Relaxed structures: P-3m1 La2O3(0001) on R-3m Bi2GeTe4(0001)

4 cells of La2O3(0001) on 3 of Bi2GeTe4(0001), with [2-1-10] along [10-10]; the film is strained by −4.4% and −4.4% in the plane and +5.5% along its normal. The learned potential PET-MAD placed the film on the substrate, for up to three pairs of terminations. DFT then relaxed up to 6 Å on each side of the interface, with the rest of the substrate held and the rest of the film rigid, and the same atoms of each slab alone.

The interface (12 Bi, 6 Ge, 24 La, 36 O and 24 Te atoms), relaxed in r2SCAN+rVV10:
102
Lattice="0 7.5043 0 -6.4989 -3.7521 0 0 0 60.48" pbc="T T F"
Te -4.33 -2.5 7.535
Te -6.496 1.252 7.535
Te -2.163 1.252 7.535
Bi -4.327 0.001 9.278
Bi -6.493 3.754 9.278
Bi -2.161 3.754 9.278
Te -6.497 -1.249 11.386
Te -2.164 -1.249 11.386
Te -4.331 2.503 11.386
Ge -4.333 -2.501 13.023
Ge -2.166 1.251 13.023
Ge 0 5.003 13.023
Te -4.333 0 14.67
Te 0 0 14.67
Te -2.166 3.752 14.67
Bi -2.166 -1.251 16.763
Bi -4.333 2.501 16.763
Bi 0 2.501 16.763
Te -4.333 -2.501 18.509
Te -2.166 1.251 18.509
Te 0 5.003 18.509
Te -4.333 0 21.63
Te 0 0 21.63
Te -2.166 3.752 21.63
Bi -2.166 -1.251 23.376
Bi -4.333 2.501 23.376
Bi 0 2.501 23.376
Te -4.333 -2.501 25.468
Te -2.166 1.251 25.468
Te 0 5.003 25.468
Ge -4.333 0 27.116
Ge 0 0 27.116
Ge -2.166 3.752 27.116
Te -6.477 -1.233 28.751
Te -4.356 2.512 28.754
Te -2.16 6.233 28.758
Bi -2.166 1.247 30.825
Bi -4.325 5.002 30.846
Bi -0.002 5.012 30.829
Te -4.283 0.018 32.563
Te -0.038 0.031 32.574
Te -2.174 3.715 32.571
O -2.042 1.568 35.531
O -2.035 5.368 35.539
O -5.341 -0.306 35.577
O -5.257 3.443 35.562
La -6.383 -2.195 36.274
La -3.146 -0.288 36.256
La -6.38 1.59 36.287
La -3.097 3.462 36.253
O -4.202 -2.17 37.85
O -0.958 -0.291 37.845
O -4.201 1.576 37.849
O -0.976 3.458 37.849
La -5.292 -0.297 39.421
La -2.046 1.581 39.424
La -5.289 3.457 39.423
La -2.047 5.333 39.424
O -6.375 -2.172 40.159
O -3.128 -0.295 40.165
O -6.375 1.581 40.157
O -3.126 3.457 40.167
O -5.293 -0.295 41.949
O -2.043 1.581 41.949
O -5.293 3.457 41.949
O -2.043 5.333 41.949
La -6.375 -2.17 42.685
La -3.125 -0.294 42.685
La -6.375 1.582 42.685
La -3.125 3.458 42.685
O -4.206 -2.172 44.264
O -0.957 -0.296 44.264
O -4.206 1.58 44.264
O -0.957 3.456 44.264
La -5.291 -0.293 45.842
La -2.041 1.583 45.842
La -5.291 3.459 45.842
La -2.041 5.335 45.842
O -6.375 -2.17 46.576
O -3.125 -0.294 46.576
O -6.375 1.582 46.576
O -3.125 3.458 46.576
O -5.291 -0.294 48.343
O -2.042 1.582 48.343
O -5.291 3.458 48.343
O -2.042 5.334 48.343
La -6.376 -2.171 49.094
La -3.127 -0.295 49.094
La -6.376 1.581 49.094
La -3.127 3.457 49.094
O -4.202 -2.166 50.669
O -0.953 -0.289 50.669
O -4.202 1.587 50.669
O -0.953 3.463 50.669
La -5.292 -0.294 52.268
La -2.043 1.582 52.268
La -5.292 3.458 52.268
La -2.043 5.334 52.268
O -6.374 -2.17 53.009
O -3.125 -0.293 53.009
O -6.374 1.583 53.009
O -3.125 3.459 53.009

The strained slab of P-3m1 La2O3(0001) alone (24 La and 36 O atoms), relaxed in r2SCAN+rVV10:
60
Lattice="0 7.5043 0 -6.4989 -3.7521 0 0 0 30.72" pbc="T T F"
O -5.289 -0.294 6.622
O -2.04 1.582 6.622
O -5.289 3.458 6.622
O -2.04 5.334 6.622
La -6.373 -2.17 7.35
La -3.123 -0.294 7.35
La -6.373 1.582 7.35
La -3.123 3.458 7.35
O -4.206 -2.17 8.938
O -0.956 -0.294 8.938
O -4.206 1.582 8.938
O -0.956 3.458 8.938
La -5.289 -0.295 10.516
La -2.04 1.581 10.516
La -5.289 3.457 10.516
La -2.04 5.333 10.516
O -6.372 -2.171 11.257
O -3.123 -0.295 11.257
O -6.372 1.581 11.257
O -3.123 3.457 11.257
O -5.29 -0.295 13.047
O -2.041 1.581 13.047
O -5.29 3.457 13.047
O -2.041 5.333 13.047
La -6.372 -2.17 13.783
La -3.123 -0.294 13.783
La -6.372 1.582 13.783
La -3.123 3.458 13.783
O -4.204 -2.172 15.362
O -0.954 -0.296 15.362
O -4.204 1.58 15.362
O -0.954 3.456 15.362
La -5.288 -0.293 16.94
La -2.039 1.583 16.94
La -5.288 3.459 16.94
La -2.039 5.335 16.94
O -6.372 -2.17 17.674
O -3.122 -0.294 17.674
O -6.372 1.582 17.674
O -3.122 3.458 17.674
O -5.288 -0.294 19.442
O -2.039 1.582 19.442
O -5.288 3.458 19.442
O -2.039 5.334 19.442
La -6.374 -2.171 20.192
La -3.124 -0.295 20.192
La -6.374 1.581 20.192
La -3.124 3.457 20.192
O -4.2 -2.166 21.767
O -0.95 -0.289 21.767
O -4.2 1.587 21.767
O -0.95 3.463 21.767
La -5.289 -0.294 23.366
La -2.04 1.582 23.366
La -5.289 3.458 23.366
La -2.04 5.334 23.366
O -6.372 -2.17 24.107
O -3.122 -0.293 24.107
O -6.372 1.583 24.107
O -3.122 3.459 24.107
